Relaxed structures from a DFT study of interstitial O near the interface of SiO2 on Si(001) under 1.5% biaxial compression

They can include metastable forms and reference structures, such as a clean host or a free molecule. Learned potentials proposed many of the starting structures, and made any amorphous part.

A periodic cell (H6O70Si133), relaxed in r2SCAN:
209
Lattice="10.7253 0 0 0 10.7253 0 0.5164 0.1638 30.357" pbc="T T T"
O 8.214 2.645 0.224
O 2.802 8.047 0.156
Si 4.361 4.002 0.594
Si 1.653 6.96 0.586
Si 3.923 9.168 0.587
Si 1.278 1.26 0.669
Si 7.164 1.491 0.74
Si 9.013 8.933 0.747
Si 9.334 3.702 0.8
Si 7.341 7.231 0.756
Si 2.791 5.284 1.848
Si 2.818 0.035 1.944
Si 8.223 5.415 1.968
Si 0.114 8.065 1.978
Si 5.51 8.066 1.958
Si 5.614 2.697 2.054
Si 8.196 10.656 2.122
Si 0.058 2.545 2.183
Si 4.177 1.353 3.341
Si 1.476 4.004 3.338
Si 4.162 6.634 3.267
Si 1.463 9.423 3.34
Si 6.899 4.081 3.402
Si 9.583 6.677 3.395
Si 6.746 9.402 3.437
Si 9.495 1.233 3.545
Si 2.827 2.685 4.732
Si 2.823 8.019 4.663
Si 8.169 8.03 4.736
Si 5.456 0.032 4.805
Si 8.177 2.688 4.804
Si 0.173 5.338 4.773
Si 5.49 5.375 4.751
Si 0.167 10.666 4.851
Si 1.491 1.348 6.142
Si 4.159 4.027 6.122
Si 1.506 6.71 6.109
Si 6.832 6.711 6.134
Si 4.116 9.364 6.109
Si 6.817 1.365 6.162
Si 9.544 4.01 6.151
Si 9.499 9.345 6.161
Si 0.144 2.671 7.539
Si 5.488 2.704 7.533
Si 2.829 5.376 7.514
Si 8.181 5.354 7.506
Si 0.141 8.015 7.513
Si 5.479 8.059 7.508
Si 2.804 10.712 7.515
Si 8.171 10.732 7.522
Si 9.507 1.344 8.914
Si 4.138 1.352 8.868
Si 1.487 4.026 8.886
Si 6.843 4.035 8.903
Si 4.155 6.722 8.906
Si 9.527 6.681 8.881
Si 1.454 9.38 8.89
Si 6.807 9.41 8.887
Si 8.161 8.033 10.218
Si 2.832 2.695 10.271
Si 8.168 2.694 10.309
Si 10.865 5.345 10.27
Si 5.511 5.384 10.281
Si 2.797 8.061 10.292
Si 10.852 10.719 10.282
Si 5.465 10.77 10.265
Si 1.49 1.349 11.626
Si 6.855 6.726 11.65
Si 4.126 9.448 11.647
Si 9.468 9.363 11.601
Si 6.761 1.392 11.671
Si 4.171 4.047 11.651
Si 9.532 4.036 11.675
Si 1.47 6.677 11.652
Si 8.081 10.682 12.944
Si 10.902 2.678 13.015
Si 2.86 5.378 13.05
Si 10.768 7.978 12.971
Si 5.498 8.106 12.971
Si 5.47 2.765 13.122
Si 8.191 5.39 13.061
Si 2.802 10.779 13.076
Si 9.443 1.301 14.21
Si 1.388 9.32 14.26
Si 1.538 4.005 14.409
Si 4.222 6.79 14.377
Si 6.788 9.395 14.424
Si 4.118 1.426 14.51
Si 6.849 4.131 14.5
Si 9.487 6.718 14.497
Si 10.705 10.605 15.57
Si 8.252 2.662 15.673
Si 2.761 8.087 15.661
Si 10.914 5.341 15.761
Si 5.499 10.799 15.806
Si 5.691 5.702 15.868
Si 8.107 8.077 15.867
Si 3.004 2.935 15.966
O 1.019 0.939 16.26
Si 9.915 3.64 16.981
Si 3.891 9.601 16.986
Si 7.138 1.197 17.099
Si 4.165 4.572 17.102
Si 1.744 6.515 17.06
Si 9.258 9.632 17.127
Si 0.778 2.004 17.466
O 2.302 2.585 17.46
Si 6.769 7.06 17.523
O 2.941 5.545 17.588
O 8.2 10.786 17.619
H 2.96 10.539 17.667
H 9.411 4.033 18.303
O 6.646 2.063 18.369
O 4.906 4.026 18.432
O 1.051 7.166 18.362
Si 5.167 8.503 18.534
O 9.823 8.913 18.475
O 10.985 1.189 18.754
O 9.401 6.346 19.128
Si 6.189 3.391 19.181
Si 10.451 7.579 19.179
O 7.409 4.453 19.281
O 5.798 9.739 19.423
Si 7.833 6.018 19.505
O 4.317 7.534 19.527
Si 10.7 1.205 20.356
O 5.736 2.924 20.626
O 9.112 1.144 20.71
O 10.911 7.963 20.668
O 0.599 2.574 20.897
O 7.67 6.458 21.036
Si 5.481 10.177 20.973
O 0.663 10.591 20.957
O 4.446 0.685 21.12
Si 4.38 7.402 21.169
O 3.167 2.938 21.29
Si 4.596 2.251 21.541
O 5.329 6.157 21.5
Si 10.736 9.256 21.62
O 6.85 10.717 21.612
O 2.876 7.128 21.695
O 4.869 8.871 21.685
Si 8.411 0.203 21.848
O 1.448 4.87 21.799
O 9.145 9.493 21.792
Si 1.689 3.261 21.867
Si 6.812 6.162 22.499
Si 2.256 5.986 22.646
O 6.885 4.526 22.847
O 0.695 9.043 23.046
O 5.124 2.472 23.052
O 8.639 0.854 23.302
O 1.446 2.636 23.335
O 3.437 5.191 23.414
O 8.16 6.738 23.453
O 5.86 6.982 23.543
Si 6.149 3.488 23.825
O 1.341 6.641 23.8
H 1.911 3.02 24.088
Si 0.743 8.048 24.31
Si 7.971 1.152 24.736
O 7.169 2.541 24.661
Si 3.889 5.026 24.942
O 5.301 4.27 24.972
Si 8.58 7.077 24.952
O 10.043 7.762 24.963
O 7.014 10.631 25.173
O 1.648 8.77 25.423
O 2.732 4.038 25.568
O 9.18 1.327 25.806
O 8.635 5.679 25.808
O 3.884 6.403 25.768
O 7.721 8.14 25.848
O 5.236 8.748 26.072
Si 6.735 9.367 26.151
O 0.748 2.57 26.46
H 2.95 10.614 26.533
Si 4.418 7.535 26.774
Si 2.192 9.391 26.801
Si 9.975 2.146 26.93
Si 2.028 3.451 26.883
O 9.198 3.515 27.308
Si 8.844 5.098 27.281
O 3.142 8.25 27.48
O 3.075 2.497 27.667
O 5.197 4.092 27.744
O 6.899 9.959 27.683
O 0.977 9.756 27.819
O 1.649 4.675 27.872
O 5.324 6.773 27.9
O 5.377 1.391 28.019
O 10.046 5.932 28.018
O 10.125 1.159 28.218
O 7.51 5.29 28.17
Si 4.529 2.729 28.31
Si 5.932 5.377 28.42
Si 6.13 0.156 28.75
Si 0.605 5.415 28.842
Si 10.818 10.579 28.873
O 9.729 9.569 29.539
O 1.384 6.609 29.609
O 5.058 9.987 29.589
H 7.57 7.176 29.681
O 7.159 0.826 29.806
O 4.401 2.98 29.92
O 10.801 4.347 29.938
O 5.681 5.27 30.04
H 2.29 2.423 30.081
O 0.972 0.305 30.164

A periodic cell (H6O70Si133, charge -2), relaxed in r2SCAN:
209
Lattice="10.7253 0 0 0 10.7253 0 0.5164 0.1638 30.357" pbc="T T T"
O 2.769 8.08 0.142
O 8.177 2.686 0.248
Si 4.324 4.005 0.648
Si 1.631 6.998 0.635
Si 3.882 9.191 0.638
Si 1.249 1.288 0.731
Si 7.141 1.532 0.809
Si 7.313 7.254 0.804
Si 8.994 8.929 0.794
Si 9.286 3.728 0.883
Si 2.761 5.31 1.858
Si 2.792 0.058 1.98
Si 8.187 5.443 2.015
Si 0.091 8.081 2.017
Si 5.476 8.097 1.981
Si 5.579 2.713 2.095
Si 8.183 10.676 2.13
Si 10.754 2.573 2.226
Si 4.13 6.66 3.285
Si 4.148 1.37 3.381
Si 1.455 4.035 3.363
Si 6.863 4.106 3.439
Si 9.558 6.699 3.432
Si 1.436 9.445 3.377
Si 6.726 9.434 3.451
Si 9.467 1.246 3.576
Si 2.802 2.714 4.742
Si 2.8 8.04 4.672
Si 8.146 8.065 4.736
Si 5.437 0.051 4.822
Si 8.149 2.708 4.81
Si 0.15 5.362 4.794
Si 5.452 5.401 4.759
Si 0.14 10.691 4.869
Si 1.466 1.378 6.149
Si 4.13 4.054 6.136
Si 1.485 6.738 6.125
Si 6.805 6.743 6.12
Si 4.095 9.38 6.12
Si 6.794 1.393 6.178
Si 9.517 4.029 6.158
Si 9.472 9.37 6.174
Si 5.462 2.736 7.528
Si 10.845 2.696 7.532
Si 2.807 5.402 7.515
Si 8.146 5.389 7.471
Si 10.841 8.045 7.508
Si 5.467 8.076 7.498
Si 2.781 10.739 7.497
Si 8.153 10.761 7.522
Si 4.11 1.377 8.853
Si 9.491 1.373 8.916
Si 1.462 4.05 8.88
Si 6.821 4.08 8.886
Si 4.145 6.745 8.901
Si 9.485 6.708 8.855
Si 1.435 9.415 8.88
Si 6.792 9.428 8.879
Si 5.438 0.061 10.223
Si 10.818 5.374 10.223
Si 8.151 8.063 10.209
Si 2.804 2.713 10.253
Si 8.145 2.745 10.272
Si 5.493 5.408 10.278
Si 2.793 8.099 10.256
Si 10.842 10.753 10.276
Si 1.481 1.373 11.638
Si 6.738 1.421 11.594
Si 4.148 4.046 11.635
Si 1.438 6.71 11.566
Si 6.837 6.765 11.641
Si 9.472 9.394 11.594
Si 4.111 9.485 11.633
Si 9.518 4.064 11.657
Si 2.784 5.396 12.948
Si 10.817 8.021 12.933
Si 8.063 10.749 12.868
Si 10.88 2.71 13.001
Si 8.185 5.423 13.027
Si 5.481 8.162 12.953
Si 2.799 0.077 13.086
Si 5.437 2.718 13.076
Si 9.422 1.321 14.192
Si 4.103 6.822 14.242
Si 1.42 9.335 14.302
Si 1.52 4.045 14.389
Si 6.821 4.097 14.384
Si 9.519 6.772 14.422
Si 6.774 9.517 14.369
Si 4.122 1.405 14.566
Si 8.227 2.704 15.638
Si 5.591 5.674 15.576
Si 10.685 10.623 15.551
Si 10.905 5.398 15.735
Si 2.851 8.14 15.705
Si 8.132 8.175 15.681
Si 2.988 2.968 15.948
Si 5.495 10.782 15.913
O 0.982 0.971 16.26
Si 9.868 3.712 16.95
Si 4.179 4.627 17.009
Si 1.769 6.552 17.024
Si 6.917 6.816 17.018
Si 7.159 1.276 17.136
Si 9.223 9.657 17.091
Si 4.244 9.275 17.207
Si 0.74 2.062 17.436
O 2.264 2.636 17.444
O 8.227 0.127 17.644
O 2.961 5.576 17.571
H 3.292 10.159 17.971
O 4.978 4.103 18.33
H 9.328 4.118 18.261
O 6.813 2.227 18.438
O 1.048 7.149 18.357
O 9.809 8.912 18.435
O 10.989 1.238 18.756
Si 5.829 8.054 18.788
Si 6.237 3.562 19.169
Si 10.488 7.637 19.178
O 7.329 4.737 19.429
O 9.46 6.402 19.38
O 5.94 9.651 19.391
O 4.61 7.323 19.684
O 7.103 7.482 19.812
Si 7.972 6.14 19.983
Si 10.714 1.297 20.338
O 5.694 3.108 20.62
O 11.031 8.118 20.634
O 9.138 1.218 20.741
O 4.548 0.718 20.892
O 0.575 2.694 20.857
Si 5.585 10.192 20.864
O 0.714 10.742 21.036
O 3.151 2.882 21.31
Si 4.579 7.451 21.29
Si 4.616 2.24 21.439
O 8.137 5.939 21.602
Si 10.816 9.365 21.621
O 6.892 10.778 21.612
O 1.543 4.937 21.725
O 4.958 8.969 21.733
Si 1.687 3.317 21.829
O 3.067 7.148 21.794
O 9.219 9.565 21.834
Si 8.447 0.261 21.856
O 5.556 6.402 22.056
Si 2.33 6.006 22.634
Si 6.945 5.881 22.68
O 5.104 2.296 22.995
O 0.762 9.079 23.062
O 6.812 4.344 23.166
O 8.633 0.912 23.33
O 1.359 2.753 23.311
O 3.448 5.143 23.438
O 1.367 6.637 23.767
Si 5.993 3.223 23.973
O 7.292 6.803 23.977
H 1.744 3.173 24.087
Si 0.579 7.969 24.213
O 9.756 7.59 24.403
Si 7.992 1.047 24.794
O 6.986 2.301 24.844
Si 3.791 4.942 24.987
O 5.06 3.968 25.066
Si 8.426 7.029 25.094
O 7.185 10.421 25.2
O 2.507 4.171 25.616
O 1.14 8.533 25.608
O 4.055 6.363 25.692
O 9.194 1.318 25.841
O 8.708 5.605 25.827
O 5.379 8.64 26.092
H 2.725 10.439 26.125
O 7.922 8.098 26.211
Si 6.845 9.304 26.315
O 0.694 2.584 26.565
Si 2.025 9.296 26.72
Si 4.446 7.498 26.77
Si 9.931 2.122 27.018
Si 1.968 3.477 26.966
Si 8.842 5.069 27.342
O 3.108 8.226 27.305
O 9.117 3.474 27.386
O 3.102 2.524 27.596
O 5.219 4.106 27.77
O 6.892 10.003 27.777
O 1.057 9.823 27.9
O 5.352 1.406 28.039
O 1.66 4.658 28.013
O 10.061 5.903 28.026
O 5.242 6.762 27.978
O 7.487 5.364 28.151
O 10.076 1.114 28.273
Si 4.519 2.754 28.331
Si 5.92 5.385 28.489
Si 6.091 0.2 28.834
Si 0.589 5.434 28.937
Si 10.814 10.564 28.954
O 1.348 6.664 29.638
O 9.745 9.509 29.555
O 5.008 10.016 29.619
H 7.546 7.198 29.726
O 7.117 0.887 29.856
O 4.344 3.019 29.921
O 10.75 4.384 30.008
H 2.238 2.405 30.079
O 5.701 5.248 30.09
O 0.915 0.322 30.249

A periodic cell (H6O70Si133, charge -2), relaxed in r2SCAN:
209
Lattice="10.7253 0 0 0 10.7253 0 0.5164 0.1638 30.357" pbc="T T T"
O 8.184 2.664 0.243
O 2.781 8.06 0.154
Si 4.372 4.011 0.59
Si 1.631 6.971 0.585
Si 3.901 9.179 0.592
Si 1.266 1.283 0.69
Si 7.144 1.507 0.774
Si 9.298 3.729 0.813
Si 7.335 7.249 0.766
Si 9.009 8.948 0.762
Si 2.787 5.294 1.825
Si 2.804 0.044 1.952
Si 8.202 5.433 1.988
Si 0.106 8.07 1.986
Si 5.495 8.081 1.955
Si 5.599 2.712 2.073
Si 8.189 10.669 2.131
Si 10.76 2.571 2.184
Si 1.474 4.017 3.335
Si 4.153 6.64 3.268
Si 4.166 1.358 3.355
Si 6.887 4.091 3.426
Si 9.575 6.685 3.409
Si 1.454 9.429 3.355
Si 6.738 9.409 3.443
Si 9.491 1.243 3.558
Si 2.815 2.692 4.732
Si 2.817 8.022 4.661
Si 8.159 8.037 4.737
Si 5.448 0.034 4.81
Si 8.171 2.694 4.809
Si 0.17 5.343 4.775
Si 5.475 5.382 4.757
Si 0.16 10.675 4.856
Si 4.149 4.029 6.132
Si 1.504 6.713 6.117
Si 6.827 6.713 6.141
Si 4.112 9.362 6.119
Si 1.488 1.352 6.153
Si 6.812 1.367 6.172
Si 9.543 4.011 6.16
Si 9.492 9.348 6.167
Si 0.141 2.67 7.543
Si 5.48 2.704 7.533
Si 2.823 5.375 7.517
Si 8.176 5.355 7.504
Si 0.133 8.017 7.51
Si 5.478 8.057 7.512
Si 2.8 10.712 7.516
Si 8.167 10.732 7.525
Si 4.137 1.347 8.877
Si 9.507 1.337 8.922
Si 1.487 4.021 8.895
Si 6.842 4.03 8.906
Si 4.157 6.713 8.915
Si 9.525 6.679 8.886
Si 1.45 9.377 8.894
Si 6.809 9.405 8.897
Si 8.163 8.028 10.222
Si 2.829 2.686 10.274
Si 8.166 2.688 10.304
Si 10.862 5.339 10.266
Si 5.511 5.371 10.284
Si 2.797 8.057 10.284
Si 10.85 10.711 10.287
Si 5.466 10.765 10.264
Si 1.491 1.337 11.639
Si 1.476 6.667 11.648
Si 4.129 9.439 11.647
Si 9.472 9.352 11.616
Si 6.769 1.379 11.675
Si 4.179 4.025 11.664
Si 9.534 4.024 11.675
Si 6.859 6.712 11.655
Si 10.896 2.668 13.013
Si 2.865 5.369 13.041
Si 10.782 7.963 12.968
Si 5.499 8.096 12.961
Si 8.082 10.674 12.953
Si 5.476 2.736 13.132
Si 8.196 5.372 13.058
Si 2.808 10.763 13.077
Si 9.446 1.29 14.229
Si 1.407 9.294 14.269
Si 1.546 3.992 14.401
Si 4.23 6.778 14.372
Si 6.785 9.376 14.425
Si 4.134 1.382 14.534
Si 6.857 4.111 14.503
Si 9.502 6.699 14.491
Si 10.722 10.585 15.561
Si 8.241 2.641 15.696
Si 2.78 8.067 15.673
Si 10.926 5.323 15.757
Si 5.706 5.696 15.848
Si 8.118 8.059 15.838
Si 5.483 10.73 15.849
Si 3.015 2.919 15.945
O 1.059 0.89 16.263
Si 9.941 3.609 16.966
Si 7.133 1.146 17.11
Si 4.186 4.554 17.073
Si 1.763 6.489 17.06
Si 3.916 9.501 17.093
Si 9.274 9.602 17.102
Si 0.802 1.979 17.444
O 2.321 2.571 17.445
Si 6.812 7.027 17.503
O 2.971 5.529 17.588
O 8.22 10.753 17.611
H 2.973 10.461 17.728
H 9.516 3.996 18.316
O 6.627 1.971 18.404
O 4.94 3.977 18.379
O 1.091 7.149 18.369
O 9.843 8.872 18.438
Si 5.249 8.419 18.64
O 10.988 1.187 18.737
Si 6.226 3.36 19.143
O 7.479 4.382 19.134
O 9.45 6.309 19.114
Si 10.477 7.557 19.175
Si 7.872 5.951 19.443
O 5.854 9.719 19.454
O 4.598 7.415 19.739
Si 10.734 1.245 20.347
O 5.776 3.021 20.623
O 10.929 7.995 20.648
O 9.156 1.226 20.738
O 0.665 2.622 20.825
O 7.557 6.35 20.928
O 0.682 10.625 20.942
O 4.477 0.768 21.001
Si 5.516 10.255 20.97
O 3.205 3.017 21.243
Si 4.533 7.467 21.4
Si 4.622 2.312 21.501
Si 10.744 9.288 21.605
O 6.876 10.837 21.588
O 1.487 4.952 21.705
O 9.149 9.546 21.741
Si 1.723 3.348 21.807
O 2.975 7.181 21.774
O 4.888 9.02 21.78
Si 8.44 0.268 21.856
O 5.484 6.434 22.097
Si 2.232 6.046 22.647
Si 7.103 6.119 22.657
O 6.89 4.457 22.899
O 5.112 2.446 23.027
O 0.709 9.084 23.022
O 8.702 6.332 23.144
O 8.656 0.87 23.328
O 1.458 2.725 23.272
O 3.357 5.187 23.436
O 1.244 6.662 23.752
Si 6.13 3.438 23.854
H 1.862 3.135 24.045
O 6.758 6.952 24.124
Si 0.546 8.038 24.259
O 7.084 2.443 24.716
Si 8.349 6.979 24.706
O 9.783 7.878 24.735
Si 7.973 1.103 24.776
Si 3.857 5.026 24.948
O 5.237 4.218 24.967
O 7.107 10.533 25.217
O 1.421 8.661 25.469
O 2.685 4.089 25.611
O 8.649 5.627 25.696
O 3.938 6.436 25.71
O 9.189 1.355 25.822
O 7.834 8.053 26.071
O 5.293 8.76 26.133
Si 6.849 9.271 26.232
H 2.841 10.554 26.34
O 0.738 2.586 26.501
Si 2.103 9.351 26.737
Si 4.43 7.554 26.762
Si 2.015 3.467 26.923
Si 9.953 2.183 26.956
Si 8.832 5.15 27.186
O 9.181 3.551 27.325
O 3.111 8.256 27.408
O 3.084 2.505 27.67
O 5.218 4.089 27.745
O 6.937 9.967 27.746
O 0.993 9.798 27.847
O 1.651 4.668 27.944
O 5.241 6.762 27.942
O 5.379 1.392 28.024
O 10.05 5.957 27.954
O 7.507 5.359 28.11
O 10.103 1.186 28.245
Si 4.54 2.734 28.31
Si 5.941 5.391 28.407
Si 6.127 0.159 28.767
Si 0.564 5.446 28.835
Si 10.809 10.605 28.884
O 1.338 6.642 29.614
O 9.731 9.585 29.557
O 5.031 10.003 29.597
H 7.585 7.176 29.69
O 7.118 0.843 29.854
O 4.407 2.987 29.921
O 10.738 4.403 29.947
O 5.725 5.254 30.037
H 2.296 2.445 30.107
O 0.955 0.337 30.183

A periodic cell (H6O70Si133, charge -2), relaxed in r2SCAN:
209
Lattice="10.7253 0 0 0 10.7253 0 0.5164 0.1638 30.357" pbc="T T T"
O 8.184 2.675 0.236
O 2.792 8.065 0.164
Si 4.352 4.002 0.588
Si 1.649 6.971 0.597
Si 3.89 9.196 0.623
Si 1.267 1.26 0.686
Si 7.15 1.506 0.757
Si 9.299 3.722 0.841
Si 7.332 7.242 0.771
Si 9.006 8.93 0.765
Si 2.79 5.292 1.829
Si 2.793 0.042 1.976
Si 5.586 2.689 2.049
Si 8.196 5.427 1.991
Si 0.106 8.06 1.979
Si 5.497 8.086 1.951
Si 8.194 10.667 2.111
Si 0.046 2.557 2.182
Si 1.477 4.013 3.328
Si 4.157 6.641 3.257
Si 4.168 1.352 3.357
Si 6.873 4.076 3.403
Si 9.578 6.678 3.401
Si 1.444 9.418 3.356
Si 6.745 9.413 3.43
Si 9.494 1.231 3.546
Si 2.821 8.017 4.65
Si 2.821 2.694 4.721
Si 5.477 5.376 4.734
Si 8.168 8.041 4.718
Si 5.457 0.031 4.801
Si 8.171 2.688 4.783
Si 0.174 5.339 4.763
Si 0.157 10.669 4.848
Si 1.492 1.35 6.128
Si 4.155 4.031 6.113
Si 9.543 4.006 6.133
Si 1.509 6.71 6.101
Si 6.833 6.709 6.102
Si 4.12 9.356 6.099
Si 6.822 1.368 6.155
Si 9.495 9.345 6.155
Si 0.147 2.67 7.511
Si 5.49 2.709 7.508
Si 2.833 5.376 7.496
Si 8.179 5.36 7.465
Si 0.143 8.019 7.49
Si 5.493 8.047 7.476
Si 2.807 10.713 7.483
Si 8.177 10.734 7.505
Si 4.145 1.345 8.837
Si 9.526 6.678 8.845
Si 9.522 1.341 8.895
Si 1.495 4.018 8.86
Si 6.851 4.044 8.872
Si 4.176 6.714 8.882
Si 1.464 9.383 8.865
Si 6.822 9.393 8.857
Si 2.838 2.682 10.235
Si 10.867 5.343 10.213
Si 8.184 8.033 10.19
Si 2.825 8.067 10.24
Si 5.471 10.748 10.205
Si 8.178 2.704 10.256
Si 5.523 5.377 10.26
Si 10.873 10.723 10.259
Si 1.517 1.341 11.62
Si 6.774 1.371 11.582
Si 4.183 4.015 11.622
Si 9.556 4.03 11.628
Si 1.489 6.676 11.568
Si 6.87 6.732 11.621
Si 4.142 9.45 11.617
Si 9.505 9.357 11.578
Si 10.86 7.995 12.918
Si 5.516 8.122 12.935
Si 8.1 10.705 12.867
Si 10.918 2.682 12.979
Si 2.841 5.368 12.963
Si 8.224 5.386 12.995
Si 5.463 2.667 13.051
Si 2.833 10.77 13.069
Si 9.474 1.283 14.168
Si 6.876 4.028 14.335
Si 4.172 6.79 14.266
Si 1.469 9.297 14.292
Si 1.556 4.009 14.378
Si 9.568 6.727 14.391
Si 6.797 9.473 14.358
Si 4.153 1.365 14.554
Si 10.739 10.599 15.535
Si 8.265 2.647 15.611
Si 5.639 5.559 15.564
Si 8.2 8.147 15.646
Si 10.952 5.371 15.725
Si 2.892 8.116 15.711
Si 3.006 2.92 15.942
Si 5.514 10.739 15.903
O 1.012 0.944 16.273
Si 9.902 3.674 16.912
Si 4.205 4.562 17.018
Si 1.808 6.531 17.032
Si 6.829 6.906 16.971
Si 7.179 1.231 17.114
Si 9.274 9.637 17.067
Si 4.183 9.334 17.245
Si 0.76 2.039 17.446
O 2.282 2.618 17.439
O 3.01 5.552 17.545
O 8.253 10.808 17.602
H 3.191 10.303 17.829
H 9.347 4.073 18.218
O 4.995 4.042 18.333
O 6.827 2.176 18.4
O 1.096 7.127 18.361
O 9.879 8.903 18.391
O 10.967 1.269 18.765
Si 5.73 8.147 18.809
Si 7.821 6.198 18.92
Si 10.499 7.601 19.149
Si 6.268 3.503 19.169
O 9.429 6.383 19.19
O 7.37 4.684 19.36
O 5.955 9.699 19.419
O 4.576 7.389 19.735
O 7.09 7.451 19.657
Si 10.755 1.292 20.372
O 5.783 3.062 20.623
O 10.968 8.042 20.63
O 9.188 1.254 20.807
O 4.539 0.738 20.862
O 0.688 2.649 20.893
Si 5.592 10.235 20.9
O 0.723 10.668 20.95
O 3.244 2.966 21.288
Si 4.578 7.49 21.355
Si 4.664 2.243 21.452
Si 10.797 9.327 21.594
O 6.909 10.837 21.607
O 1.573 4.96 21.705
O 3.065 7.192 21.847
O 4.967 9.019 21.766
O 9.206 9.562 21.79
Si 8.465 0.271 21.889
Si 1.777 3.348 21.857
O 5.637 6.483 22.046
Si 2.322 6.022 22.673
O 5.164 2.197 22.986
O 0.759 9.103 23.026
O 1.508 2.798 23.344
O 6.672 4.367 23.257
O 8.658 0.846 23.387
Si 6.317 5.954 23.416
O 3.416 5.185 23.483
O 1.28 6.661 23.729
O 7.666 6.828 23.715
Si 5.925 3.155 24.052
H 1.921 3.257 24.101
Si 0.677 8.053 24.249
O 5.383 6.094 24.704
O 9.88 7.807 24.689
Si 7.975 1 24.837
O 7.008 2.275 24.865
Si 3.966 5.107 25.037
O 4.881 3.712 25.131
Si 8.506 7.078 25.066
O 7.119 10.389 25.201
O 2.528 4.178 25.522
O 1.476 8.661 25.5
O 8.756 5.637 25.786
O 9.165 1.258 25.908
O 3.545 6.301 26.142
O 5.244 8.61 26.073
O 7.78 8.033 26.164
Si 6.721 9.246 26.277
H 2.8 10.645 26.308
O 0.706 2.558 26.52
Si 1.994 3.496 26.841
Si 2.115 9.433 26.763
Si 4.322 7.506 26.869
Si 9.949 2.139 27.002
O 9.14 3.504 27.346
Si 8.861 5.099 27.297
O 3.146 8.432 27.52
O 3.107 2.546 27.558
O 5.245 4.149 27.756
O 0.943 9.855 27.806
O 6.807 9.945 27.753
O 5.378 1.44 28.015
O 1.636 4.611 27.969
O 10.064 5.928 28.026
O 5.267 6.829 28.03
O 7.509 5.397 28.119
O 10.081 1.199 28.326
Si 4.524 2.79 28.26
Si 5.943 5.431 28.46
Si 6.074 0.205 28.79
Si 0.609 5.416 28.879
Si 10.792 10.598 28.919
O 9.721 9.547 29.545
O 1.386 6.635 29.607
O 4.982 10.081 29.638
H 7.586 7.188 29.692
O 7.143 0.848 29.816
O 4.354 3.035 29.872
H 2.283 2.375 30.049
O 10.767 4.4 29.998
O 5.753 5.252 30.08
O 0.95 0.278 30.219
